Relaxed structures from a DFT study of V on Si's site at the 90° Shockley partial in Si (Fd-3m)

They can include metastable forms and reference structures, such as a clean host or a free molecule. Learned potentials proposed many of the starting structures, and made any amorphous part.

The defect in the dipole's cell (Si575V, net moment 1 μB), relaxed in r2SCAN:
576
Lattice="18.8602 -18.9094 0.0129 21.0645 18.9094 -0.0214 0 0 15.3992" pbc="T T T"
Si 19.638 -16.15 0.034
Si 21.827 -15.348 0.029
Si 15.059 -13.004 0.027
Si 21.738 -12.991 0.018
Si 17.284 -12.209 0.026
Si 23.923 -12.161 0.012
Si 10.55 -9.867 0.025
Si 17.258 -9.841 0.017
Si 23.9 -9.819 0.004
Si 12.784 -9.052 0.005
Si 19.485 -9.055 0.011
Si 19.52 -6.693 0.008
Si 8.258 -5.885 0.016
Si 15.071 -5.895 0.006
Si 21.749 -5.902 0
Si 34.783 -3.613 0.026
Si 8.184 -3.511 0.006
Si 15.17 -3.529 0.003
Si 21.86 -3.542 -0.002
Si 3.676 -2.759 0.032
Si 17.445 -2.755 -0.001
Si 30.559 -2.715 0.005
Si 17.745 -0.406 0.007
Si 36.61 -0.442 0.048
Si 20.264 2.747 -0.002
Si 33.983 2.706 0.038
Si 7.339 2.79 0.006
Si 13.745 2.895 0.013
Si 29.345 3.419 0.038
Si 22.515 3.54 -0.003
Si 36.209 3.536 0.021
Si 15.954 3.606 0.001
Si 29.366 5.818 0.022
Si 16.015 5.942 0.004
Si 22.62 5.899 -0.001
Si 31.609 6.64 0.016
Si 18.226 6.711 -0.001
Si 24.865 6.673 0.002
Si 24.893 9.041 0.004
Si 18.245 9.057 0.005
Si 13.843 9.831 0.018
Si 20.454 9.848 0
Si 27.129 9.823 0.016
Si 13.811 12.165 0.041
Si 20.419 12.204 0.005
Si 27.103 12.2 0.007
Si 16.001 12.955 0.007
Si 22.628 12.992 0.003
Si 22.532 15.35 0.009
Si 18.088 16.12 0.019
Si 3.345 -0.4 0.096
Si 34.342 0.344 0.056
Si 1.078 0.397 0.054
Si 7.628 0.427 0.08
Si 13.349 0.613 0.261
V 31.731 -0.57 0.459
Si 11.136 0.616 1.256
Si 11.72 -3.425 1.809
Si 27.774 -0.454 1.842
Si 23.34 0.384 1.843
Si 10.578 2.868 1.76
Si 18.422 -12.987 1.947
Si 25.026 -12.955 1.923
Si 20.63 -12.197 1.941
Si 13.896 -9.858 1.937
Si 20.599 -9.84 1.933
Si 27.192 -9.81 1.898
Si 16.135 -9.059 1.944
Si 29.411 -9.078 1.914
Si 9.431 -9.043 1.949
Si 22.808 -9.041 1.93
Si 29.408 -6.753 1.912
Si 16.169 -6.683 1.941
Si 22.84 -6.69 1.923
Si 9.435 -6.638 1.936
Si 18.417 -5.905 1.934
Si 25.057 -5.909 1.911
Si 11.687 -5.824 1.873
Si 25.159 -3.558 1.906
Si 18.523 -3.542 1.934
Si 20.776 -2.751 1.919
Si 27.379 -2.789 1.925
Si 14.058 -2.701 1.907
Si 21.062 -0.4 1.9
Si 37.693 0.405 1.946
Si 23.632 2.735 1.905
Si 4.075 2.762 1.943
Si 16.968 2.756 1.93
Si 19.195 3.546 1.925
Si 25.928 3.478 1.899
Si 6.227 3.611 1.909
Si 12.712 3.731 1.918
Si 32.73 5.802 1.94
Si 19.297 5.901 1.924
Si 25.994 5.857 1.913
Si 12.734 6.038 1.925
Si 14.948 6.742 1.928
Si 21.522 6.695 1.922
Si 8.345 6.775 1.858
Si 28.269 9.022 1.939
Si 14.949 9.071 1.936
Si 21.555 9.056 1.926
Si 17.149 9.85 1.928
Si 23.78 9.843 1.926
Si 17.111 12.193 1.933
Si 23.754 12.209 1.931
Si 19.305 12.987 1.933
Si 25.978 13.006 1.932
Si 19.208 15.338 1.941
Si 21.393 16.143 1.932
Si 21.069 18.501 1.941
Si 16.318 -16.142 1.962
Si 18.522 -15.344 1.959
Si 13.901 -12.249 1.953
Si 31.579 -5.917 1.968
Si 31.524 -3.554 1.996
Si 4.831 -3.536 1.959
Si 33.735 -2.831 1.978
Si 7.055 -2.707 1.964
Si 14.53 -0.373 2.006
Si 4.475 0.415 2.015
Si 16.749 0.402 1.954
Si 30.441 2.546 1.973
Si 32.738 3.389 1.958
Si 28.255 6.62 1.956
Si 33.427 -0.503 2.129
Si 6.789 -0.34 2.115
Si 30.087 0.142 2.216
Si 11.232 -0.341 3.465
Si 26.589 0.344 3.707
Si 9.468 3.685 3.695
Si 26.091 -9.068 3.831
Si 26.097 -6.741 3.837
Si 12.792 -6.631 3.829
Si 28.311 -6.036 3.838
Si 21.753 -5.9 3.846
Si 28.337 -3.731 3.841
Si 21.861 -3.545 3.837
Si 24.092 -2.758 3.825
Si 10.658 -2.648 3.757
Si 24.348 -0.407 3.787
Si 20.277 2.747 3.844
Si 27.012 2.675 3.848
Si 13.685 2.783 3.823
Si 22.529 3.537 3.829
Si 15.902 3.555 3.85
Si 22.631 5.901 3.839
Si 9.451 6.011 3.76
Si 18.207 6.689 3.847
Si 24.879 6.678 3.834
Si 11.643 6.779 3.844
Si 18.235 9.04 3.848
Si 11.638 9.1 3.846
Si 24.911 9.055 3.843
Si 19.644 -16.145 3.885
Si 21.831 -15.342 3.88
Si 15.081 -12.988 3.874
Si 21.734 -12.991 3.867
Si 17.302 -12.199 3.872
Si 23.926 -12.193 3.857
Si 10.548 -9.873 3.87
Si 17.27 -9.837 3.864
Si 23.892 -9.85 3.851
Si 19.494 -9.053 3.858
Si 12.776 -9.032 3.854
Si 19.528 -6.694 3.853
Si 15.055 -5.869 3.864
Si 8.321 -5.804 3.869
Si 34.815 -3.61 3.903
Si 15.129 -3.492 3.867
Si 8.308 -3.388 3.861
Si 3.652 -2.765 3.875
Si 17.424 -2.742 3.859
Si 3.326 -0.405 3.883
Si 17.728 -0.393 3.912
Si 36.704 -0.405 3.9
Si 1.091 0.404 3.87
Si 13.431 0.425 3.898
Si 20.001 0.395 3.856
Si 34.483 0.434 3.939
Si 34.018 2.759 3.876
Si 7.294 2.894 3.86
Si 29.359 3.359 3.924
Si 36.237 3.563 3.864
Si 29.371 5.779 3.892
Si 15.992 5.907 3.85
Si 31.609 6.631 3.864
Si 20.444 9.837 3.852
Si 13.846 9.85 3.852
Si 27.151 9.856 3.853
Si 13.823 12.185 3.864
Si 20.412 12.193 3.856
Si 27.146 12.25 3.851
Si 16.019 12.96 3.868
Si 22.618 12.985 3.853
Si 22.517 15.343 3.856
Si 18.112 16.142 3.871
Si 30.465 -2.855 3.999
Si 7.698 0.603 4.131
Si 29.935 -0.604 4.51
Si 9.903 0.607 5.128
Si 27.721 -0.608 5.5
Si 10.444 2.852 5.627
Si 11.709 -3.434 5.742
Si 27.308 -2.889 5.744
Si 23.324 0.398 5.731
Si 25.888 3.516 5.749
Si 12.658 3.585 5.749
Si 8.356 6.748 5.71
Si 16.315 -16.142 5.821
Si 18.519 -15.347 5.814
Si 18.42 -12.99 5.802
Si 25.022 -12.944 5.796
Si 13.944 -12.2 5.798
Si 20.628 -12.202 5.795
Si 13.917 -9.826 5.778
Si 20.591 -9.847 5.787
Si 27.195 -9.828 5.752
Si 22.799 -9.056 5.776
Si 29.4 -9.063 5.783
Si 9.429 -9.049 5.793
Si 16.153 -9.044 5.786
Si 16.183 -6.677 5.779
Si 22.821 -6.71 5.773
Si 29.4 -6.741 5.786
Si 9.432 -6.647 5.791
Si 31.605 -5.997 5.823
Si 18.428 -5.903 5.776
Si 25.032 -5.939 5.762
Si 11.68 -5.832 5.767
Si 4.815 -3.551 5.791
Si 25.098 -3.604 5.759
Si 18.537 -3.544 5.771
Si 33.712 -2.796 5.809
Si 7.024 -2.708 5.778
Si 14.018 -2.695 5.816
Si 20.789 -2.75 5.764
Si 21.079 -0.401 5.767
Si 33.454 -0.43 5.823
Si 4.307 0.406 5.841
Si 16.593 0.407 5.836
Si 37.773 0.415 5.811
Si 16.956 2.749 5.775
Si 23.611 2.748 5.76
Si 4.076 2.772 5.794
Si 19.192 3.538 5.765
Si 32.861 3.521 5.819
Si 6.234 3.629 5.805
Si 12.702 5.931 5.753
Si 19.296 5.897 5.769
Si 25.978 5.883 5.764
Si 32.786 5.891 5.791
Si 28.237 6.643 5.785
Si 14.912 6.707 5.769
Si 21.524 6.686 5.765
Si 21.555 9.047 5.772
Si 28.261 9.036 5.778
Si 14.929 9.051 5.775
Si 17.143 9.817 5.775
Si 23.78 9.832 5.77
Si 17.12 12.159 5.779
Si 23.749 12.197 5.774
Si 19.307 12.983 5.783
Si 25.969 12.994 5.774
Si 19.22 15.338 5.792
Si 21.407 16.144 5.789
Si 21.148 18.512 5.804
Si 31.582 -3.676 5.866
Si 6.519 -0.374 5.892
Si 14.269 -0.334 5.943
Si 30.646 2.668 5.87
Si 31.254 0.365 6.164
Si 9.808 -0.374 7.315
Si 26.757 0.332 7.493
Si 10.406 -2.681 7.6
Si 24.444 -0.409 7.613
Si 27.022 2.691 7.646
Si 9.463 3.674 7.588
Si 9.44 5.996 7.637
Si 19.645 -16.148 7.742
Si 21.831 -15.346 7.733
Si 15.073 -12.992 7.73
Si 21.739 -12.989 7.72
Si 17.294 -12.199 7.727
Si 23.924 -12.161 7.713
Si 10.548 -9.861 7.723
Si 17.263 -9.834 7.717
Si 23.899 -9.819 7.704
Si 12.785 -9.05 7.704
Si 19.489 -9.05 7.712
Si 26.106 -9.039 7.677
Si 12.815 -6.665 7.679
Si 19.52 -6.69 7.707
Si 26.127 -6.699 7.686
Si 8.257 -5.884 7.714
Si 15.071 -5.894 7.706
Si 21.748 -5.901 7.699
Si 28.34 -5.933 7.705
Si 28.383 -3.588 7.707
Si 34.812 -3.637 7.705
Si 8.182 -3.51 7.705
Si 15.17 -3.528 7.701
Si 21.854 -3.542 7.695
Si 3.679 -2.76 7.736
Si 17.445 -2.754 7.697
Si 24.088 -2.753 7.68
Si 17.747 -0.405 7.702
Si 36.728 -0.412 7.726
Si 19.988 0.397 7.675
Si 34.518 0.371 7.72
Si 20.264 2.748 7.693
Si 34.019 2.709 7.746
Si 7.337 2.789 7.706
Si 13.745 2.894 7.71
Si 29.331 3.433 7.715
Si 22.515 3.54 7.686
Si 15.954 3.607 7.695
Si 36.227 3.553 7.732
Si 29.36 5.829 7.708
Si 16.014 5.943 7.694
Si 22.619 5.899 7.693
Si 31.607 6.648 7.71
Si 11.645 6.737 7.675
Si 18.227 6.708 7.696
Si 24.864 6.674 7.692
Si 24.892 9.041 7.699
Si 11.643 9.059 7.678
Si 18.248 9.053 7.701
Si 13.849 9.82 7.711
Si 20.456 9.845 7.699
Si 27.128 9.825 7.704
Si 13.828 12.151 7.735
Si 20.422 12.2 7.706
Si 27.101 12.201 7.701
Si 16.021 12.937 7.697
Si 22.631 12.99 7.705
Si 22.536 15.349 7.713
Si 18.106 16.132 7.713
Si 30.598 -2.86 7.826
Si 3.356 -0.4 7.814
Si 1.099 0.4 7.789
Si 7.622 0.426 7.782
Si 13.35 0.612 7.959
Si 31.139 -0.619 8.34
Si 11.136 0.615 8.954
Si 33.304 -0.617 9.45
Si 11.72 -3.423 9.508
Si 27.578 -0.428 9.533
Si 23.315 0.39 9.542
Si 10.579 2.865 9.459
Si 25.023 -12.962 9.624
Si 20.627 -12.199 9.643
Si 13.892 -9.862 9.637
Si 20.596 -9.843 9.634
Si 27.184 -9.824 9.598
Si 16.132 -9.062 9.644
Si 29.403 -9.103 9.613
Si 9.429 -9.038 9.647
Si 22.804 -9.044 9.63
Si 29.396 -6.785 9.613
Si 16.167 -6.685 9.642
Si 22.832 -6.693 9.623
Si 9.434 -6.634 9.635
Si 18.414 -5.907 9.633
Si 25.047 -5.912 9.611
Si 11.687 -5.822 9.573
Si 25.137 -3.559 9.608
Si 18.519 -3.542 9.633
Si 33.743 -2.906 9.646
Si 20.77 -2.751 9.617
Si 27.352 -2.788 9.63
Si 14.06 -2.699 9.606
Si 21.046 -0.399 9.599
Si 23.617 2.74 9.602
Si 4.075 2.759 9.648
Si 16.969 2.759 9.627
Si 32.723 3.383 9.649
Si 19.198 3.546 9.624
Si 25.908 3.492 9.592
Si 6.226 3.606 9.611
Si 12.713 3.728 9.616
Si 32.717 5.801 9.633
Si 19.298 5.901 9.624
Si 25.985 5.869 9.609
Si 12.735 6.034 9.622
Si 28.243 6.642 9.64
Si 14.952 6.731 9.623
Si 21.524 6.693 9.621
Si 8.341 6.763 9.558
Si 28.263 9.036 9.63
Si 14.956 9.056 9.629
Si 21.555 9.053 9.627
Si 17.154 9.841 9.627
Si 23.781 9.84 9.626
Si 17.118 12.183 9.632
Si 23.754 12.206 9.632
Si 19.308 12.985 9.633
Si 25.978 13.002 9.632
Si 19.208 15.337 9.638
Si 21.392 16.141 9.637
Si 16.319 -16.15 9.671
Si 18.52 -15.348 9.665
Si 18.42 -12.991 9.65
Si 13.893 -12.255 9.65
Si 31.591 -6.03 9.695
Si 4.831 -3.539 9.662
Si 7.055 -2.708 9.666
Si 14.535 -0.371 9.705
Si 4.476 0.412 9.732
Si 16.755 0.403 9.652
Si 37.68 0.396 9.689
Si 30.37 2.652 9.702
Si 21.062 18.498 9.672
Si 31.574 -3.709 9.751
Si 6.789 -0.342 9.823
Si 29.767 0.348 9.932
Si 11.235 -0.341 11.164
Si 26.502 0.374 11.438
Si 9.469 3.679 11.395
Si 26.086 -9.075 11.53
Si 26.088 -6.747 11.534
Si 12.793 -6.63 11.528
Si 28.302 -6.049 11.532
Si 21.743 -5.906 11.547
Si 28.326 -3.742 11.533
Si 21.847 -3.55 11.539
Si 24.072 -2.759 11.527
Si 10.659 -2.648 11.457
Si 24.289 -0.403 11.502
Si 34.164 0.316 11.508
Si 20.276 2.748 11.547
Si 13.687 2.783 11.523
Si 22.528 3.537 11.535
Si 22.63 5.901 11.542
Si 9.449 6.003 11.46
Si 18.208 6.689 11.549
Si 24.878 6.679 11.538
Si 11.642 6.767 11.544
Si 11.637 9.085 11.546
Si 24.91 9.055 11.546
Si 19.64 -16.151 11.59
Si 21.827 -15.346 11.582
Si 15.055 -13.019 11.572
Si 21.73 -12.995 11.568
Si 17.28 -12.22 11.571
Si 23.923 -12.198 11.558
Si 10.546 -9.869 11.568
Si 17.259 -9.853 11.563
Si 23.887 -9.855 11.551
Si 19.484 -9.063 11.558
Si 12.775 -9.03 11.553
Si 19.519 -6.702 11.553
Si 15.055 -5.869 11.565
Si 8.322 -5.805 11.57
Si 34.81 -3.628 11.592
Si 15.13 -3.491 11.568
Si 8.31 -3.39 11.562
Si 3.65 -2.77 11.579
Si 17.424 -2.741 11.561
Si 3.315 -0.411 11.599
Si 17.729 -0.391 11.615
Si 36.507 -0.43 11.56
Si 1.072 0.397 11.595
Si 13.435 0.426 11.598
Si 20.004 0.396 11.564
Si 26.971 2.704 11.552
Si 33.963 2.693 11.559
Si 7.295 2.89 11.561
Si 29.292 3.457 11.626
Si 36.194 3.52 11.558
Si 15.905 3.554 11.551
Si 29.343 5.844 11.593
Si 15.993 5.906 11.552
Si 31.602 6.637 11.561
Si 18.234 9.041 11.553
Si 13.858 9.798 11.56
Si 20.444 9.836 11.553
Si 27.15 9.856 11.555
Si 13.842 12.115 11.58
Si 20.409 12.192 11.559
Si 27.146 12.249 11.553
Si 16.016 12.942 11.565
Si 22.616 12.982 11.556
Si 22.513 15.34 11.56
Si 18.096 16.14 11.562
Si 30.47 -2.9 11.678
Si 7.705 0.601 11.833
Si 29.864 -0.648 12.083
Si 9.91 0.606 12.829
Si 27.687 -0.625 13.169
Si 10.447 2.851 13.329
Si 27.189 -9.836 13.45
Si 11.71 -3.434 13.442
Si 27.291 -2.906 13.435
Si 8.354 6.742 13.409
Si 16.284 -16.163 13.511
Si 18.496 -15.364 13.51
Si 18.405 -13.004 13.499
Si 25.02 -12.948 13.496
Si 13.93 -12.212 13.494
Si 20.616 -12.213 13.494
Si 20.584 -9.856 13.486
Si 13.911 -9.834 13.477
Si 16.147 -9.05 13.485
Si 22.792 -9.063 13.475
Si 29.394 -9.078 13.48
Si 9.429 -9.05 13.496
Si 29.388 -6.76 13.478
Si 16.18 -6.682 13.479
Si 22.814 -6.717 13.472
Si 9.434 -6.648 13.492
Si 31.595 -6.041 13.503
Si 18.425 -5.906 13.477
Si 25.024 -5.947 13.459
Si 11.681 -5.831 13.467
Si 4.816 -3.555 13.492
Si 25.083 -3.612 13.455
Si 18.535 -3.546 13.473
Si 20.786 -2.751 13.469
Si 33.68 -2.844 13.498
Si 7.025 -2.71 13.479
Si 14.019 -2.694 13.517
Si 21.077 -0.402 13.483
Si 4.316 0.405 13.539
Si 16.593 0.408 13.539
Si 23.322 0.398 13.465
Si 37.619 0.38 13.487
Si 23.605 2.749 13.47
Si 30.581 2.729 13.521
Si 4.077 2.769 13.493
Si 16.957 2.75 13.478
Si 19.192 3.538 13.469
Si 25.88 3.52 13.472
Si 32.831 3.502 13.499
Si 6.234 3.627 13.505
Si 12.66 3.584 13.451
Si 12.703 5.929 13.456
Si 19.296 5.898 13.472
Si 25.975 5.887 13.474
Si 32.772 5.878 13.488
Si 14.915 6.697 13.478
Si 21.524 6.686 13.469
Si 28.23 6.659 13.508
Si 14.933 9.037 13.492
Si 21.555 9.047 13.474
Si 28.258 9.045 13.488
Si 17.139 9.822 13.48
Si 23.781 9.83 13.473
Si 17.109 12.167 13.488
Si 23.749 12.196 13.476
Si 19.297 12.985 13.483
Si 25.971 12.99 13.477
Si 19.204 15.343 13.487
Si 21.392 16.144 13.489
Si 21.055 18.502 13.496
Si 31.551 -3.733 13.559
Si 33.264 -0.509 13.55
Si 6.525 -0.376 13.592
Si 14.269 -0.333 13.644
Si 30.971 0.402 13.788
Si 9.813 -0.374 15.014
Si 26.835 0.308 15.227
Si 10.407 -2.682 15.3
Si 24.491 -0.415 15.327
Si 9.464 3.676 15.287
Si 9.441 5.998 15.337
Si 26.108 -9.036 15.375
Si 12.815 -6.666 15.378
Si 26.13 -6.696 15.382
Si 28.344 -5.928 15.395
Si 28.396 -3.584 15.389
Si 24.097 -2.754 15.384
Si 19.986 0.397 15.385
Si 27.041 2.676 15.351
Si 11.645 6.741 15.376
Si 11.641 9.063 15.38
